Relaxed point defects in Zr2MnIr3 (R-3m)

Each is one defect in a periodic cell, named by the atoms that it adds and removes. Nearby atoms may have rearranged, and its site needn't be the most stable one. Unless it was free, the lattice is the bulk crystal's, which may come from another functional.

One Ir vacancy (Ir23Mn8Zr16), relaxed in r2SCAN:
47
Lattice="5.3304 -3.0757 -8.0262 0 6.1513 16.0523 0 -6.1702 8.0334" pbc="T T T"
Mn 2.665 -1.539 -4.011
Zr 5.272 -3.107 -3.542
Ir 2.665 -3.08 -2.005
Ir 1.336 -0.768 -2.003
Ir 3.995 -0.768 -2.003
Zr 5.272 -3.054 -0.468
Mn 2.665 -4.622 0.001
Zr 5.329 -6.133 0.475
Zr 2.665 -1.534 0.517
Ir 4 -8.474 2.016
Ir 2.665 -6.166 2.012
Ir 4 -3.857 2.008
Ir 0 -1.543 2.008
Ir 1.335 0.767 2.075
Ir 3.996 0.767 2.075
Zr 5.329 -6.198 3.549
Zr 2.665 -1.608 3.556
Mn 2.665 1.517 4.104
Zr 2.665 -4.672 4.478
Ir 0 -4.628 6.025
Ir 1.351 -2.285 5.953
Ir 3.98 -2.285 5.953
Ir 1.351 2.276 6.09
Ir 3.98 2.276 6.09
Zr 2.665 -4.659 7.603
Mn 2.665 -1.526 7.939
Mn 0.04 -6.146 8.057
Mn 5.29 -6.146 8.057
Zr 2.665 1.599 8.487
Ir 2.665 -3.09 10.038
Ir 1.335 -0.777 9.967
Ir 3.996 -0.777 9.967
Ir 0 1.533 10.035
Zr 2.665 1.524 11.526
Mn 0.04 -0.033 12.02
Mn 5.29 -0.033 12.02
Zr 2.665 -1.521 12.474
Zr 0.059 3.044 12.51
Ir 1.336 0.758 14.046
Ir 3.995 0.758 14.046
Ir 0 -1.552 14.051
Zr 2.665 -1.507 15.598
Zr 0.059 3.097 15.585
Zr 0.001 0.018 16.527
Ir 1.33 -2.323 18.069
Ir 1.33 2.294 18.06
Zr 0.001 -0.047 19.602
